Relaxed structures: P63/mmc Hf(10-11) on Cmcm Sr2Ta2O7(010)

5 cells of Hf(10-11) on 4 of Sr2Ta2O7(010), with [1-543] along [20-1]; the film is strained by −0.6% and −0.7% in the plane and +0.5% along its normal. The learned potential PET-MAD placed the film on the substrate, for up to three pairs of terminations. DFT then relaxed up to 6 Å on each side of the interface, with the rest of the substrate held and the rest of the film rigid, and the same atoms of each slab alone.

The interface (Hf50O112Sr32Ta32), relaxed in r2SCAN+rVV10:
226
Lattice="7.9098 5.6893 0 -7.9098 5.6893 0 0 0 50.4" pbc="T T F"
O -1.976 2.858 6.977
O 1.979 2.858 6.977
O -5.932 5.657 6.989
O -1.977 5.657 6.989
O 1.978 5.657 6.989
O 5.933 5.657 6.989
O -1.976 8.547 6.977
O 1.979 8.547 6.977
Sr -3.955 4.257 7.482
Sr 0 4.257 7.482
Sr 3.955 4.257 7.482
Sr 0 9.946 7.482
Ta -5.931 7.107 8.096
Ta -1.976 7.107 8.096
Ta 1.979 7.107 8.096
Ta 5.934 7.107 8.096
O 0 1.422 8.459
O -3.954 7.112 8.459
O 0 7.112 8.459
O 3.955 7.112 8.459
O -1.98 2.824 9.817
O 1.975 2.824 9.817
O -5.933 5.72 9.826
O -1.978 5.72 9.826
O 1.977 5.72 9.826
O 5.932 5.72 9.826
O -1.98 8.513 9.817
O 1.975 8.513 9.817
Ta -5.928 4.268 11.05
Ta -1.973 4.268 11.05
Ta 1.982 4.268 11.05
Ta -1.973 9.957 11.05
Sr 0.005 1.424 11.062
Sr -3.95 7.113 11.062
Sr 0.005 7.113 11.062
Sr 3.96 7.113 11.062
O -3.955 4.267 11.258
O 0 4.267 11.258
O 3.955 4.267 11.258
O 0 9.956 11.258
O -1.977 2.845 12.54
O 1.977 2.845 12.54
O -5.932 5.689 12.54
O -1.977 5.689 12.54
O 1.977 5.689 12.54
O 5.932 5.689 12.54
O -1.977 8.534 12.54
O 1.977 8.534 12.54
O 0 1.422 13.821
O -3.955 7.112 13.821
O 0 7.112 13.821
O 3.955 7.112 13.821
Ta -1.977 1.422 14.037
Ta 1.977 1.422 14.037
Sr -3.955 4.267 13.995
Sr 0 4.267 13.995
Sr 3.955 4.267 13.995
Ta -1.977 7.112 14.037
Ta 1.977 7.112 14.037
Sr 0 9.956 13.995
O -1.977 2.893 15.245
O 1.977 2.893 15.245
O -5.932 5.641 15.245
O -1.977 5.641 15.245
O 1.977 5.641 15.245
O 5.932 5.641 15.245
O -1.977 8.582 15.245
O 1.977 8.582 15.245
O -3.955 4.267 16.604
O 0 4.267 16.604
O 3.955 4.267 16.604
O 0 9.956 16.604
Ta -5.932 4.267 16.89
Ta -1.977 4.267 16.89
Ta 1.977 4.267 16.89
Ta 5.932 4.267 16.89
O -1.977 2.907 18.162
O 1.977 2.907 18.162
O -5.932 5.627 18.162
O -1.977 5.627 18.162
O 1.977 5.627 18.162
O 5.932 5.627 18.162
O -1.977 8.596 18.162
O 1.977 8.596 18.162
Sr 0 1.422 18.328
Sr -3.955 7.112 18.328
Sr 0 7.112 18.328
Sr 3.955 7.112 18.328
Sr -5.932 4.267 20.344
Sr -1.977 4.267 20.344
Sr 1.977 4.267 20.344
Sr 5.932 4.267 20.344
O 0 0.062 20.51
O 0 2.783 20.51
O -3.955 5.751 20.51
O 0 5.751 20.51
O 3.955 5.751 20.51
O -3.955 8.472 20.51
O 0 8.472 20.51
O 3.955 8.472 20.51
Ta 0 1.422 21.782
Ta -3.955 7.112 21.782
Ta 0 7.112 21.782
Ta 3.955 7.112 21.782
O -1.977 1.422 22.068
O 1.977 1.422 22.068
O -1.977 7.112 22.068
O 1.977 7.112 22.068
O 0 0.048 23.427
O 0 2.796 23.427
O -3.955 5.737 23.427
O 0 5.737 23.427
O 3.955 5.737 23.427
O -3.955 8.486 23.427
O 0 8.486 23.427
O 3.955 8.486 23.427
Ta -3.955 4.267 24.635
Ta 0 4.267 24.635
Ta 3.955 4.267 24.635
Ta 0 9.956 24.635
Sr -1.977 1.422 24.677
Sr 1.977 1.422 24.677
Sr -1.977 7.112 24.677
Sr 1.977 7.112 24.677
O -5.932 4.267 24.851
O -1.977 4.267 24.851
O 1.977 4.267 24.851
O 5.932 4.267 24.851
O 0 0 26.132
O -3.955 2.845 26.132
O 0 2.845 26.132
O 3.955 2.845 26.132
O -3.955 5.689 26.132
O 0 5.689 26.132
O 3.955 5.689 26.132
O 0 8.534 26.132
Ta 0.004 1.416 27.543
O 1.977 1.525 27.531
Sr -1.977 4.272 27.473
Sr 1.962 4.252 27.522
Ta 3.951 7.105 27.543
O 1.979 7.214 27.531
Sr -1.977 9.937 27.546
Sr 1.993 9.941 27.522
O -1.977 7.036 27.552
O 5.933 6.986 27.551
Ta -3.957 7.126 27.553
Ta 0.003 7.126 27.553
O -3.844 2.913 28.831
O -0.109 2.913 28.831
O -4.122 5.696 28.915
O 0.167 5.696 28.915
O -7.793 5.721 29.028
O 3.84 5.72 29.027
O -3.816 8.539 29.009
O -0.139 8.54 29.009
O -1.977 4.48 30.059
O 1.954 3.979 30.245
O 2.002 9.667 30.243
Ta -3.95 4.28 30.336
Ta -0.004 4.28 30.336
O 5.933 4.538 30.408
Sr 5.933 7.105 30.385
Ta 3.94 4.291 30.478
Sr -5.943 7.097 30.505
Sr -1.977 7.052 30.473
Sr 1.99 7.096 30.506
Ta 0.017 9.98 30.478
O -3.71 2.742 31.486
O -0.244 2.742 31.487
O -3.929 5.701 31.657
O -0.025 5.701 31.657
O -7.357 5.531 31.867
O 3.408 5.531 31.868
O -3.604 8.62 31.961
O -0.348 8.621 31.961
Hf -1.975 8.704 33.424
Hf -3.558 2.847 33.497
Hf -0.394 2.847 33.497
Hf 2.817 2.988 33.577
Hf 1.142 8.677 33.578
Hf -3.599 5.985 33.691
Hf -0.352 5.986 33.69
Hf -6.83 6.075 33.814
Hf 2.879 6.075 33.814
Hf 5.935 5.997 34.207
Hf -5.128 4.241 35.839
Hf 1.177 4.241 35.838
Hf -1.975 4.289 35.802
Hf 4.297 4.224 35.921
Hf -0.339 9.914 35.921
Hf -1.974 7.287 36.218
Hf -0.387 1.642 36.342
Hf -5.151 7.294 36.281
Hf 1.203 7.295 36.282
Hf 4.348 7.332 36.342
Hf -6.722 5.567 38.324
Hf -3.558 5.567 38.324
Hf -0.394 5.567 38.324
Hf 2.769 5.567 38.324
Hf 5.933 5.567 38.324
Hf -1.971 2.934 38.718
Hf 1.193 2.934 38.718
Hf -3.553 8.624 38.718
Hf -0.389 8.624 38.718
Hf 2.775 8.624 38.718
Hf -0.392 1.163 40.751
Hf -5.138 6.852 40.751
Hf -1.974 6.852 40.751
Hf 1.19 6.852 40.751
Hf 4.354 6.852 40.751
Hf -3.544 4.224 41.218
Hf -0.38 4.224 41.218
Hf 2.784 4.224 41.218
Hf -1.962 9.913 41.218
Hf 1.202 9.913 41.218
Hf -1.968 2.364 43.125
Hf 1.196 2.364 43.125
Hf -3.55 8.054 43.125
Hf -0.386 8.054 43.125
Hf 2.778 8.054 43.125
Hf -5.13 5.484 43.479
Hf -1.966 5.484 43.479
Hf 1.198 5.484 43.479
Hf 4.362 5.484 43.479
Hf 7.526 5.484 43.479

The strained slab of P63/mmc Hf(10-11) alone (Hf50), relaxed in r2SCAN+rVV10:
50
Lattice="7.9098 5.6893 0 -7.9098 5.6893 0 0 0 23.04" pbc="T T F"
Hf -3.546 3.029 6.539
Hf -0.382 3.029 6.539
Hf 2.782 3.029 6.539
Hf -1.964 8.718 6.539
Hf 1.2 8.718 6.539
Hf -6.708 6.144 6.931
Hf -3.544 6.144 6.931
Hf -0.381 6.144 6.931
Hf 2.783 6.144 6.931
Hf 5.947 6.144 6.931
Hf -5.128 4.297 8.868
Hf -1.964 4.297 8.868
Hf 1.2 4.297 8.868
Hf 4.364 4.297 8.868
Hf -0.382 9.986 8.868
Hf -0.38 1.676 9.27
Hf -5.126 7.366 9.27
Hf -1.962 7.366 9.27
Hf 1.202 7.366 9.27
Hf 4.366 7.366 9.27
Hf -6.71 5.655 11.324
Hf -3.546 5.655 11.324
Hf -0.382 5.655 11.324
Hf 2.782 5.655 11.324
Hf 5.946 5.655 11.324
Hf -1.959 3.022 11.717
Hf 1.205 3.022 11.717
Hf -3.541 8.711 11.717
Hf -0.377 8.711 11.717
Hf 2.787 8.711 11.717
Hf -0.38 1.25 13.75
Hf -5.125 6.94 13.75
Hf -1.961 6.94 13.75
Hf 1.202 6.94 13.75
Hf 4.366 6.94 13.75
Hf -3.532 4.312 14.217
Hf -0.368 4.312 14.217
Hf 2.796 4.312 14.217
Hf 5.96 4.312 14.217
Hf 1.214 10.001 14.217
Hf -1.956 2.452 16.125
Hf 1.208 2.452 16.125
Hf -3.538 8.141 16.125
Hf -0.374 8.141 16.125
Hf 2.79 8.141 16.125
Hf -5.118 5.572 16.479
Hf -1.954 5.572 16.479
Hf 1.21 5.572 16.479
Hf 4.374 5.572 16.479
Hf 7.538 5.572 16.479
